Relaxed structures: Mg5STe4

Films of Mg5STe4 with (100) faces were cut to different thicknesses. Each has the bulk's composition, and bare surfaces. Indices refer to the conventional cell of the ordered crystal (I-4m2). The in-plane lattice was held at the bulk's, and all atoms relaxed.

The (100) surface of Mg5STe4 (I-4m2), 4.5 Å film, relaxed in r2SCAN:
20
Lattice="4.4832 0 0 0 31.0461 0 0 0 15.2395" pbc="T T F"
Te 0 1.496 5.699
Te 0 14.977 5.975
Te 0 19.917 6.398
Te 0 27.199 6.839
Mg 2.242 2.31 7.057
Mg 2.242 21.261 7.073
Mg 0 12.547 7.165
Mg 0 24.491 7.352
Mg 2.242 15.202 7.555
S 2.242 23.592 7.583
S 0 8.069 7.657
Mg 0 30.725 7.685
Mg 2.242 8.968 7.888
Mg 2.242 28.07 8.074
Mg 0 5.738 8.167
Mg 0 17.833 8.183
Te 2.242 11.676 8.401
Te 2.242 4.394 8.841
Te 2.242 30.5 9.264
Te 2.242 17.019 9.54

The (100) surface of Mg5STe4 (I-4m2), 4.5 Å film, relaxed in PBEsol:
20
Lattice="4.4776 0 0 0 30.7431 0 0 0 15.2395" pbc="T T F"
Te 0 1.501 5.711
Te 0 14.902 6.012
Te 0 19.73 6.368
Te 0 26.996 6.819
Mg 0 12.441 7.126
Mg 2.239 21.04 7.116
Mg 2.239 2.181 7.169
Mg 0 24.27 7.356
S 0 8.017 7.614
S 2.239 23.389 7.626
Mg 0 30.325 7.587
Mg 2.239 14.953 7.653
Mg 2.239 8.899 7.884
Mg 0 5.668 8.123
Mg 0 17.552 8.07
Mg 2.239 27.812 8.114
Te 2.239 11.624 8.421
Te 2.239 4.358 8.872
Te 2.239 30.274 9.227
Te 2.239 16.872 9.528

The (100) surface of Mg5STe4 (I-4m2), 6.7 Å film, relaxed in r2SCAN:
30
Lattice="4.4832 0 0 0 31.0461 0 0 0 17.479" pbc="T T F"
Te 0 1.496 6.302
Te 0 13.985 6.306
Te 0 20.553 6.312
Te 0 26.044 6.254
S 0 7.891 6.652
Mg 2.242 2.902 6.879
Mg 2.242 8.838 6.886
Mg 2.242 15.386 6.888
Mg 2.242 21.925 6.947
Mg 2.242 27.433 6.854
Mg 0 0.117 8.739
Te 2.242 4.941 8.739
Mg 0 6.642 8.739
Te 2.242 10.893 8.739
Mg 0 12.583 8.739
Te 2.242 17.437 8.739
Mg 0 19.147 8.739
S 2.242 23.554 8.739
Mg 0 24.735 8.739
Te 2.242 29.453 8.739
Mg 2.242 21.925 10.532
Mg 2.242 2.902 10.6
Mg 2.242 8.838 10.593
Mg 2.242 15.386 10.591
Mg 2.242 27.433 10.625
S 0 7.891 10.827
Te 0 1.496 11.177
Te 0 13.985 11.173
Te 0 20.553 11.167
Te 0 26.044 11.225

The (100) surface of Mg5STe4 (I-4m2), 6.7 Å film, relaxed in PBEsol:
30
Lattice="4.4776 0 0 0 30.7431 0 0 0 17.479" pbc="T T F"
Te 0 25.768 6.238
Te 0 1.473 6.289
Te 0 13.824 6.295
Te 0 20.348 6.299
S 0 7.798 6.625
Mg 2.239 2.876 6.896
Mg 2.239 8.737 6.895
Mg 2.239 15.22 6.912
Mg 2.239 27.149 6.876
Mg 2.239 21.718 6.96
Mg 0 0.143 8.739
Te 2.239 4.923 8.739
Mg 0 6.609 8.739
Te 2.239 10.789 8.739
Mg 0 12.471 8.739
Te 2.239 17.287 8.739
Mg 0 18.99 8.739
S 2.239 23.358 8.739
Mg 0 24.518 8.739
Te 2.239 29.182 8.739
Mg 2.239 21.718 10.519
Mg 2.239 2.876 10.583
Mg 2.239 8.737 10.584
Mg 2.239 15.22 10.567
Mg 2.239 27.149 10.603
S 0 7.798 10.854
Te 0 1.473 11.19
Te 0 13.824 11.184
Te 0 20.348 11.18
Te 0 25.768 11.241

The (100) surface of Mg5STe4 (I-4m2), 6.7 Å film, relaxed in HSE06:
30
Lattice="4.4802 0 0 0 31.0551 0 0 0 17.479" pbc="T T F"
Te 0 1.5 6.303
Te 0 13.985 6.307
Te 0 20.549 6.315
Te 0 26.057 6.259
S 0 7.894 6.652
Mg 2.24 2.907 6.882
Mg 2.24 8.842 6.89
Mg 2.24 15.386 6.891
Mg 2.24 27.447 6.861
Mg 2.24 21.919 6.958
Mg 0 0.125 8.739
Te 2.24 4.946 8.739
Mg 0 6.649 8.739
Te 2.24 10.897 8.739
Mg 0 12.587 8.739
Te 2.24 17.438 8.739
Mg 0 19.146 8.739
S 2.24 23.558 8.739
Mg 0 24.745 8.739
Te 2.24 29.469 8.739
Mg 2.24 21.919 10.521
Mg 2.24 2.907 10.597
Mg 2.24 8.842 10.589
Mg 2.24 15.386 10.588
Mg 2.24 27.447 10.618
S 0 7.894 10.827
Te 0 1.5 11.176
Te 0 13.985 11.172
Te 0 20.549 11.164
Te 0 26.057 11.22

The (100) surface of Mg5STe4 (I-4m2), 9.0 Å film, relaxed in r2SCAN:
40
Lattice="4.4832 0 0 0 31.0461 0 0 0 19.7184" pbc="T T F"
Te 0 14.204 5.89
S 0 7.752 6.215
Te 0 1.254 6.31
Mg 2.242 8.664 6.471
Te 0 20.859 6.56
Mg 2.242 15.44 6.789
Te 0 25.932 6.766
Mg 2.242 2.638 6.956
Mg 2.242 22.056 7.515
Mg 2.242 27.287 7.481
Mg 0 12.493 8.057
Te 2.242 10.834 8.179
Mg 0 6.519 8.286
Te 2.242 4.875 8.548
Mg 0 19.066 8.648
Te 2.242 17.377 8.746
Mg 0 0.032 8.787
Mg 0 24.696 9.246
Te 2.242 29.442 9.188
S 2.242 23.519 9.436
S 0 7.996 10.282
Mg 2.242 9.173 10.473
Te 0 13.919 10.53
Mg 2.242 15.555 10.931
Te 0 1.854 10.973
Mg 2.242 3.543 11.07
Te 0 20.398 11.17
Mg 2.242 22.042 11.432
Te 0 26.357 11.539
Mg 2.242 28.016 11.661
Mg 0 6.533 12.203
Mg 0 11.764 12.237
Mg 0 18.161 12.762
Mg 0 30.963 12.93
Te 2.242 10.409 12.953
Te 2.242 5.335 13.159
Mg 0 24.187 13.248
Te 2.242 16.777 13.408
S 2.242 23.276 13.503
Te 2.242 29.727 13.829

The (100) surface of Mg5STe4 (I-4m2), 9.0 Å film, relaxed in PBEsol:
40
Lattice="4.4776 0 0 0 30.7431 0 0 0 19.7184" pbc="T T F"
Te 0 14.067 5.878
S 0 7.66 6.197
Te 0 1.24 6.301
Mg 2.239 8.563 6.502
Te 0 20.674 6.523
Te 0 25.657 6.745
Mg 2.239 15.261 6.852
Mg 2.239 2.599 7.022
Mg 2.239 21.844 7.529
Mg 2.239 26.983 7.539
Mg 0 12.372 8.042
Te 2.239 10.729 8.206
Mg 0 6.472 8.289
Te 2.239 4.85 8.592
Mg 0 18.9 8.617
Mg 0 0.034 8.771
Te 2.239 17.226 8.776
Mg 0 24.453 9.226
Te 2.239 29.162 9.216
S 2.239 23.315 9.441
S 0 7.943 10.277
Mg 2.239 9.081 10.493
Te 0 13.79 10.502
Te 0 1.855 10.943
Mg 2.239 15.405 10.947
Mg 2.239 3.529 11.102
Te 0 20.222 11.127
Mg 2.239 21.843 11.43
Te 0 26.101 11.512
Mg 2.239 27.743 11.676
Mg 0 6.472 12.19
Mg 0 11.612 12.18
Mg 0 17.971 12.697
Mg 0 30.632 12.867
Te 2.239 10.286 12.974
Te 2.239 5.302 13.196
Mg 0 23.934 13.217
Te 2.239 16.612 13.417
S 2.239 23.032 13.521
Te 2.239 29.438 13.84

The (100) surface of Mg5STe4 (I-4m2), 9.0 Å film, relaxed in HSE06:
40
Lattice="4.4802 0 0 0 31.0551 0 0 0 19.7184" pbc="T T F"
Te 0 14.212 5.893
S 0 7.76 6.213
Te 0 1.259 6.306
Mg 2.24 8.674 6.475
Te 0 20.855 6.565
Mg 2.24 15.444 6.803
Te 0 25.945 6.769
Mg 2.24 2.641 6.96
Mg 2.24 22.043 7.537
Mg 2.24 27.296 7.493
Mg 0 12.497 8.054
Te 2.24 10.838 8.186
Mg 0 6.525 8.281
Te 2.24 4.878 8.551
Mg 0 19.065 8.652
Mg 0 0.029 8.776
Te 2.24 17.379 8.759
Mg 0 24.704 9.241
Te 2.24 29.453 9.194
S 2.24 23.525 9.439
S 0 7.998 10.28
Mg 2.24 9.176 10.477
Te 0 13.926 10.525
Mg 2.24 15.557 10.942
Te 0 1.852 10.959
Mg 2.24 3.538 11.067
Te 0 20.406 11.167
Mg 2.24 22.052 11.437
Te 0 26.366 11.532
Mg 2.24 28.025 11.665
Mg 0 6.515 12.182
Mg 0 11.768 12.226
Mg 0 18.169 12.758
Te 2.24 10.417 12.95
Mg 0 30.971 12.916
Te 2.24 5.328 13.153
Mg 0 24.201 13.244
Te 2.24 16.787 13.412
S 2.24 23.287 13.506
Te 2.24 29.74 13.826
